Relaxed surfaces of CaVO2 (R-3m)

Miller indices refer to the conventional cell with roughly a = 3.3 Å, c = 15.4 Å. A slab's termination, or an adsorbate's site, needn't be the most stable one. Unless it was free, the lattice is the bulk crystal's, which may come from another functional.

A (10-14) slab with H2O added as an adsorbate (8 Ca, 2 H, 17 O and 8 V atoms), relaxed in r2SCAN with the first 16 atoms held:
35
Lattice="6.3446 0 0 0 6.4062 0 0 0 21.9482" pbc="T T F"
O 5.005 1.575 6.279
Ca 3.27 3.191 6.275
O 5.005 4.779 6.279
Ca 3.27 6.394 6.275
O 1.61 1.571 6.442
O 1.61 4.775 6.442
V 0.128 3.152 6.471
V 0.128 6.355 6.471
O 0.307 0.035 8.541
O 0.307 3.238 8.541
O 3.246 0.029 8.628
Ca 4.925 1.609 8.592
V 1.786 1.654 8.603
O 3.246 3.232 8.628
Ca 4.925 4.812 8.592
V 1.786 4.857 8.603
O 1.947 1.572 10.84
V 3.407 3.145 10.83
Ca 0.289 3.193 10.832
O 1.946 4.772 10.84
V 3.395 6.351 10.84
O 4.895 1.562 10.899
O 4.901 4.769 10.892
Ca 0.298 6.397 10.878
O 3.583 3.24 12.913
V 4.97 4.941 12.941
O 3.531 0.036 13.046
V 4.974 1.569 12.955
O 0.028 3.247 13.116
O 0.143 0.03 13.19
Ca 1.952 1.637 13.341
Ca 1.958 4.809 13.344
H 0.341 3.237 14.08
O 1.529 3.221 15.067
H 1.4 3.221 16.014

A (10-14) slab with H2O added as an adsorbate (8 Ca, 2 H, 17 O and 8 V atoms), relaxed in r2SCAN with the first 16 atoms held:
35
Lattice="6.3446 0 0 0 6.4062 0 0 0 21.9482" pbc="T T F"
O 5.005 1.575 6.279
Ca 3.27 3.191 6.275
O 5.005 4.779 6.279
Ca 3.27 6.394 6.275
O 1.61 1.571 6.442
O 1.61 4.775 6.442
V 0.128 3.152 6.471
V 0.128 6.355 6.471
O 0.307 0.035 8.541
O 0.307 3.238 8.541
O 3.246 0.029 8.628
Ca 4.925 1.609 8.592
V 1.786 1.654 8.603
O 3.246 3.232 8.628
Ca 4.925 4.812 8.592
V 1.786 4.857 8.603
O 1.948 1.57 10.82
V 3.412 3.152 10.837
O 1.944 4.774 10.823
V 3.41 6.348 10.835
O 4.891 1.567 10.891
Ca 0.266 3.19 10.865
O 4.894 4.767 10.907
Ca 0.266 6.401 10.864
O 3.59 0.019 12.982
V 5.025 1.643 12.997
O 3.587 3.243 12.983
V 5.064 4.854 12.976
O 0.205 0.016 13.207
Ca 1.967 1.614 13.157
O 0.206 3.239 13.211
Ca 1.942 4.818 13.178
H 6.023 2.45 14.852
H 6.006 0.902 14.96
O 5.482 1.695 15.188

A (10-14) slab with NH3 added as an adsorbate (8 Ca, 3 H, 1 N, 16 O and 8 V atoms, net moment 0.1 μB), relaxed in r2SCAN with the first 16 atoms held:
36
Lattice="6.3446 0 0 0 6.4062 0 0 0 21.9482" pbc="T T F"
O 5.005 1.575 6.279
Ca 3.27 3.191 6.275
O 5.005 4.779 6.279
Ca 3.27 6.394 6.275
O 1.61 1.571 6.442
O 1.61 4.775 6.442
V 0.128 3.152 6.471
V 0.128 6.355 6.471
O 0.307 0.035 8.541
O 0.307 3.238 8.541
O 3.246 0.029 8.628
Ca 4.925 1.609 8.592
V 1.786 1.654 8.603
O 3.246 3.232 8.628
Ca 4.925 4.812 8.592
V 1.786 4.857 8.603
O 1.943 1.572 10.816
V 3.401 3.15 10.842
O 1.948 4.781 10.813
O 4.891 1.572 10.902
Ca 0.258 3.192 10.862
O 4.876 4.772 10.904
Ca 0.258 6.401 10.863
V 3.407 6.363 10.851
O 3.563 0.02 12.98
V 5.013 1.631 13.047
O 3.562 3.224 12.972
V 5.054 4.841 12.974
Ca 1.9 1.607 13.177
O 0.179 3.237 13.155
Ca 1.915 4.81 13.193
O 0.18 6.397 13.16
N 5.121 1.636 15.252
H 5.656 0.811 15.515
H 5.68 2.457 15.479
H 4.293 1.663 15.84

A (10-14) slab with NH3 added as an adsorbate (8 Ca, 3 H, 1 N, 16 O and 8 V atoms), relaxed in r2SCAN with the first 16 atoms held:
36
Lattice="6.3446 0 0 0 6.4062 0 0 0 21.9482" pbc="T T F"
O 5.005 1.575 6.279
Ca 3.27 3.191 6.275
O 5.005 4.779 6.279
Ca 3.27 6.394 6.275
O 1.61 1.571 6.442
O 1.61 4.775 6.442
V 0.128 3.152 6.471
V 0.128 6.355 6.471
O 0.307 0.035 8.541
O 0.307 3.238 8.541
O 3.246 0.029 8.628
Ca 4.925 1.609 8.592
V 1.786 1.654 8.603
O 3.246 3.232 8.628
Ca 4.925 4.812 8.592
V 1.786 4.857 8.603
O 1.949 1.576 10.813
V 3.401 3.148 10.849
O 1.947 4.776 10.818
V 3.4 6.36 10.845
O 4.883 1.566 10.899
Ca 0.273 3.191 10.862
O 4.881 4.769 10.899
Ca 0.273 6.404 10.862
O 3.566 0.028 12.977
V 5.038 1.65 12.966
O 3.566 3.231 12.979
V 5.041 4.851 12.965
O 0.15 0.006 13.163
O 0.153 3.235 13.16
Ca 1.91 4.814 13.185
Ca 1.908 1.612 13.282
H 0.677 0.799 15.785
N 1.314 1.593 15.777
H 0.728 2.42 15.865
H 1.882 1.535 16.615

A (10-14) slab (8 Ca, 16 O and 8 V atoms), relaxed in r2SCAN with the first 16 atoms held:
32
Lattice="6.3446 0 0 0 6.4062 0 0 0 21.9482" pbc="T T F"
O 5.005 1.575 6.279
Ca 3.27 3.191 6.275
O 5.005 4.779 6.279
Ca 3.27 6.394 6.275
O 1.61 1.571 6.442
O 1.61 4.775 6.442
V 0.128 3.152 6.471
V 0.128 6.355 6.471
O 0.307 0.035 8.541
O 0.307 3.238 8.541
O 3.246 0.029 8.628
Ca 4.925 1.609 8.592
V 1.786 1.654 8.603
O 3.246 3.232 8.628
Ca 4.925 4.812 8.592
V 1.786 4.857 8.603
O 1.951 1.573 10.819
V 3.412 3.152 10.847
O 1.952 4.776 10.819
V 3.412 6.355 10.848
O 4.891 1.566 10.907
Ca 0.271 3.196 10.856
O 4.889 4.77 10.908
Ca 0.272 6.399 10.856
O 3.59 0.031 13.004
V 5.07 1.653 12.978
O 3.589 3.235 13.004
V 5.072 4.856 12.978
O 0.194 0.028 13.169
Ca 1.929 1.615 13.171
O 0.195 3.229 13.169
Ca 1.929 4.818 13.173

A (10-14) slab (8 Ca, 16 O and 8 V atoms), relaxed in HSE06+D4 with the first 16 atoms held:
32
Lattice="6.3446 0 0 0 6.4062 0 0 0 21.9482" pbc="T T F"
O 5.005 1.575 6.279
Ca 3.27 3.191 6.275
O 5.005 4.779 6.279
Ca 3.27 6.394 6.275
O 1.61 1.571 6.442
O 1.61 4.775 6.442
V 0.128 3.152 6.471
V 0.128 6.355 6.471
O 0.307 0.035 8.541
O 0.307 3.238 8.541
O 3.246 0.029 8.628
Ca 4.925 1.609 8.592
V 1.786 1.654 8.603
O 3.246 3.232 8.628
Ca 4.925 4.812 8.592
V 1.786 4.857 8.603
Ca 0.275 0.003 10.843
O 1.944 1.587 10.815
Ca 0.275 3.206 10.843
V 3.413 3.168 10.836
O 1.944 4.79 10.815
V 3.413 6.372 10.836
O 4.903 1.582 10.886
O 4.903 4.785 10.886
O 3.584 0.032 13.003
V 5.069 1.65 12.968
O 3.584 3.235 13.003
V 5.069 4.853 12.968
O 0.207 0.029 13.14
Ca 1.932 1.619 13.15
O 0.207 3.232 13.14
Ca 1.932 4.822 13.15
